Relaxed structures: R-3m BaTiF6(11-20) on P-3m1 HfS2(0001)

3 cells of BaTiF6(11-20) on 8 of HfS2(0001), with [0001] along [11-20]; the film is strained by +1.2% and −1.2% in the plane and +0.2% along its normal. The learned potential PET-MAD placed the film on the substrate, for up to three pairs of terminations. DFT then relaxed up to 6 Å on each side of the interface, with the rest of the substrate held and the rest of the film rigid, and the same atoms of each slab alone.

The interface (15 Ba, 90 F, 32 Hf, 64 S and 15 Ti atoms), relaxed in r2SCAN+rVV10:
216
Lattice="7.2596 0 0 0 12.5741 0 0 0 53.76" pbc="T T F"
S 1.813 1.04 6.619
S 5.443 1.04 6.619
S 3.628 4.183 6.619
S 7.258 4.183 6.619
S 1.813 7.327 6.619
S 5.443 7.327 6.619
S 3.628 10.47 6.619
S 7.258 10.47 6.619
Hf 1.81 3.13 8.054
Hf 5.439 3.13 8.054
Hf 3.624 6.273 8.054
Hf 7.254 6.273 8.054
Hf 1.81 9.417 8.054
Hf 5.439 9.417 8.054
Hf 3.624 12.56 8.054
Hf 7.254 12.56 8.054
S 3.626 2.088 9.489
S 7.256 2.088 9.489
S 1.812 5.232 9.489
S 5.441 5.232 9.489
S 3.626 8.375 9.489
S 7.256 8.375 9.489
S 1.812 11.519 9.489
S 5.441 11.519 9.489
S 1.815 1.048 12.5
S 5.445 1.048 12.5
S 0 4.191 12.5
S 3.63 4.191 12.5
S 1.815 7.335 12.5
S 5.445 7.335 12.5
S 0 10.478 12.5
S 3.63 10.478 12.5
Hf 0 0 13.936
Hf 3.63 0 13.936
Hf 1.815 3.143 13.936
Hf 5.445 3.143 13.936
Hf 0 6.287 13.936
Hf 3.63 6.287 13.936
Hf 1.815 9.431 13.936
Hf 5.445 9.431 13.936
S 0 2.096 15.372
S 3.63 2.096 15.372
S 1.815 5.239 15.372
S 5.445 5.239 15.372
S 0 8.383 15.372
S 3.63 8.383 15.372
S 1.815 11.526 15.372
S 5.445 11.526 15.372
S 1.815 1.048 18.385
S 5.445 1.048 18.385
S 0 4.191 18.385
S 3.63 4.191 18.385
S 1.815 7.335 18.385
S 5.445 7.335 18.385
S 0 10.478 18.385
S 3.63 10.478 18.385
Hf 0 0 19.821
Hf 3.63 0 19.821
Hf 1.815 3.143 19.821
Hf 5.445 3.143 19.821
Hf 0 6.287 19.821
Hf 3.63 6.287 19.821
Hf 1.815 9.431 19.821
Hf 5.445 9.431 19.821
S 0 2.096 21.257
S 3.63 2.096 21.257
S 1.815 5.239 21.257
S 5.445 5.239 21.257
S 0 8.383 21.257
S 3.63 8.383 21.257
S 1.815 11.526 21.257
S 5.445 11.526 21.257
S 5.422 7.35 24.239
S 1.766 7.364 24.248
S 1.799 1.063 24.288
S 5.404 1.076 24.298
S 3.614 4.186 24.273
S 7.219 4.2 24.282
S 3.581 10.524 24.268
S 7.234 10.508 24.256
Hf 3.604 0.02 25.745
Hf 7.227 0.023 25.713
Hf 1.781 3.169 25.715
Hf 5.42 3.163 25.748
Hf 3.592 6.31 25.665
Hf 7.228 6.307 25.699
Hf 1.777 9.45 25.698
Hf 5.401 9.453 25.671
S 1.791 5.284 27.106
S 3.593 8.399 27.09
S 7.211 8.411 27.142
S 5.422 11.524 27.129
S 3.596 2.125 27.195
S 7.245 2.112 27.152
S 5.404 5.284 27.156
S 1.773 11.538 27.175
F 6.389 0.31 29.812
F 6.269 3.229 29.821
F 1.612 7.379 29.75
F 3.888 11.589 29.797
F 1.58 4.423 29.864
F 4.099 8.729 29.931
F 3.853 6.422 30.926
F 6.237 10.634 30.925
F 4.099 1.179 31.043
F 1.31 2.195 30.953
Ti 0.294 3.785 31.012
F 6.579 5.395 31.037
Ti 2.802 7.987 31.001
F 1.717 9.54 31.034
Ti 5.159 12.189 30.979
Ba 3.919 3.799 31.193
Ba 6.439 8.009 31.2
Ba 1.53 12.168 31.197
F 1.642 7.247 32.318
F 4.043 11.451 32.336
F 6.288 0.261 32.368
F 6.418 3.098 32.364
F 1.44 4.41 32.398
F 3.887 8.605 32.433
F 1.603 0.999 33.49
F 3.864 2.459 33.512
F 4.024 5.204 33.484
F 6.298 6.649 33.513
F 6.45 9.393 33.483
F 1.459 10.83 33.511
Ba 6.365 1.703 34.736
Ba 1.535 5.892 34.739
Ba 3.951 10.087 34.735
F 3.857 0.217 34.767
Ti 2.737 1.709 34.809
F 1.608 3.19 34.825
F 6.274 4.407 34.778
Ti 5.16 5.902 34.808
F 4.031 7.382 34.834
F 1.43 8.593 34.765
Ti 0.321 10.091 34.811
F 6.457 11.577 34.812
F 1.609 0.96 36.084
F 3.885 2.432 36.083
F 4.029 5.151 36.084
F 6.304 6.623 36.083
F 6.449 9.342 36.084
F 1.465 10.815 36.083
F 6.303 0.338 37.169
F 6.445 3.059 37.169
F 1.463 4.529 37.169
F 1.606 7.25 37.169
F 3.883 8.721 37.169
F 4.025 11.441 37.169
F 4.035 1.073 38.469
F 1.458 2.321 38.466
Ti 0.326 3.792 38.468
Ba 3.956 3.794 38.467
F 6.455 5.264 38.469
F 3.877 6.512 38.466
Ti 2.746 7.984 38.468
Ba 6.376 7.986 38.467
F 1.615 9.456 38.469
F 6.297 10.704 38.466
Ba 1.536 12.177 38.467
Ti 5.166 12.175 38.468
F 6.304 0.336 39.765
F 6.449 3.055 39.766
F 1.465 4.528 39.765
F 1.609 7.247 39.766
F 3.885 8.719 39.765
F 4.029 11.438 39.766
F 1.606 0.963 40.851
F 3.883 2.434 40.851
F 4.025 5.154 40.851
F 6.303 6.625 40.851
F 6.445 9.346 40.851
F 1.463 10.816 40.851
F 3.877 0.225 42.148
Ti 2.746 1.697 42.15
Ba 6.376 1.699 42.149
F 6.297 4.417 42.148
Ba 1.536 5.89 42.149
Ti 5.166 5.888 42.15
F 1.458 8.608 42.148
Ti 0.326 10.079 42.15
Ba 3.956 10.081 42.149
F 1.615 3.169 42.151
F 4.035 7.36 42.151
F 6.455 11.551 42.151
F 1.614 0.96 43.437
F 3.875 2.429 43.441
F 4.034 5.151 43.437
F 6.295 6.621 43.441
F 6.454 9.343 43.437
F 1.455 10.812 43.441
F 6.286 0.294 44.579
F 6.463 3.121 44.574
F 1.447 4.485 44.579
F 1.624 7.312 44.574
F 3.866 8.677 44.579
F 4.044 11.504 44.574
Ba 3.958 3.796 45.745
Ba 6.378 7.988 45.745
Ba 1.538 12.179 45.745
F 1.378 2.224 45.939
F 3.798 6.416 45.939
F 6.218 10.607 45.939
F 4.112 1.177 45.957
Ti 0.326 3.796 45.956
F 6.532 5.368 45.957
Ti 2.746 7.988 45.956
F 1.692 9.559 45.957
Ti 5.166 12.179 45.956
F 6.414 0.223 47.145
F 6.337 3.167 47.139
F 1.575 4.415 47.145
F 1.498 7.358 47.139
F 3.994 8.606 47.145
F 3.917 11.55 47.139

The strained slab of R-3m BaTiF6(11-20) alone (15 Ba, 90 F and 15 Ti atoms), relaxed in r2SCAN+rVV10:
120
Lattice="7.2596 0 0 0 12.5741 0 0 0 30.72" pbc="T T F"
F 6.418 0.225 6.687
F 6.316 3.173 6.691
F 1.578 4.417 6.687
F 1.474 7.364 6.692
F 3.996 8.609 6.686
F 3.895 11.556 6.691
F 4.114 1.186 7.881
F 1.359 2.223 7.894
Ti 0.316 3.8 7.861
F 6.533 5.377 7.882
F 3.779 6.415 7.893
Ti 2.735 7.991 7.861
F 1.692 9.568 7.881
F 6.197 10.605 7.893
Ti 5.156 12.183 7.861
Ba 3.947 3.8 8.126
Ba 6.364 7.99 8.126
Ba 1.526 12.182 8.126
F 6.283 0.288 9.245
F 6.448 3.128 9.249
F 1.443 4.48 9.245
F 1.608 7.32 9.249
F 3.862 8.672 9.245
F 4.028 11.512 9.249
F 1.599 0.975 10.416
F 3.872 2.424 10.412
F 4.019 5.167 10.416
F 6.292 6.616 10.413
F 6.439 9.359 10.416
F 1.453 10.806 10.412
Ba 6.366 1.703 11.624
Ba 1.526 5.895 11.624
Ba 3.945 10.086 11.623
F 3.856 0.212 11.702
Ti 2.736 1.702 11.726
F 1.618 3.193 11.698
F 6.276 4.404 11.702
Ti 5.156 5.893 11.726
F 4.038 7.384 11.698
F 1.436 8.595 11.702
Ti 0.316 10.085 11.726
F 6.458 11.576 11.698
F 1.598 0.967 12.996
F 3.873 2.439 12.996
F 4.018 5.158 12.996
F 6.293 6.63 12.996
F 6.437 9.35 12.996
F 1.454 10.822 12.996
F 6.292 0.345 14.081
F 6.434 3.066 14.082
F 1.452 4.537 14.081
F 1.594 7.257 14.082
F 3.872 8.728 14.081
F 4.014 11.448 14.082
F 4.024 1.08 15.381
F 1.446 2.328 15.378
Ti 0.315 3.799 15.38
Ba 3.945 3.801 15.38
F 6.444 5.271 15.381
F 3.866 6.519 15.378
Ti 2.735 7.991 15.38
Ba 6.365 7.993 15.38
F 1.604 9.463 15.381
F 6.286 10.711 15.378
Ba 1.525 12.184 15.38
Ti 5.154 12.182 15.38
F 6.293 0.343 16.678
F 6.437 3.062 16.678
F 1.454 4.535 16.678
F 1.598 7.254 16.678
F 3.873 8.726 16.678
F 4.018 11.445 16.678
F 1.594 0.97 17.764
F 3.872 2.441 17.763
F 4.014 5.162 17.764
F 6.292 6.632 17.763
F 6.434 9.353 17.764
F 1.452 10.823 17.763
F 3.866 0.232 19.06
Ti 2.735 1.704 19.062
Ba 6.365 1.706 19.061
F 1.604 3.176 19.063
F 6.286 4.424 19.06
Ba 1.525 5.897 19.061
Ti 5.154 5.895 19.062
F 4.024 7.367 19.063
F 1.446 8.615 19.06
Ti 0.315 10.086 19.062
Ba 3.945 10.088 19.061
F 6.444 11.558 19.063
F 1.603 0.967 20.349
F 4.023 5.158 20.349
F 6.442 9.35 20.349
F 3.864 2.437 20.353
F 6.284 6.628 20.353
F 1.444 10.819 20.353
F 6.275 0.301 21.491
F 6.452 3.128 21.486
F 1.435 4.492 21.491
F 1.612 7.319 21.486
F 3.855 8.684 21.491
F 4.032 11.511 21.486
Ba 3.947 3.803 22.657
Ba 6.367 7.995 22.657
Ba 1.527 12.186 22.657
F 4.1 1.184 22.87
F 1.367 2.232 22.852
Ti 0.315 3.803 22.869
F 6.52 5.375 22.87
F 3.787 6.423 22.852
Ti 2.735 7.995 22.869
F 1.68 9.566 22.87
F 6.207 10.614 22.852
Ti 5.155 12.186 22.869
F 6.403 0.231 24.058
F 6.326 3.174 24.051
F 1.563 4.422 24.058
F 1.486 7.365 24.051
F 3.983 8.613 24.058
F 3.906 11.557 24.051
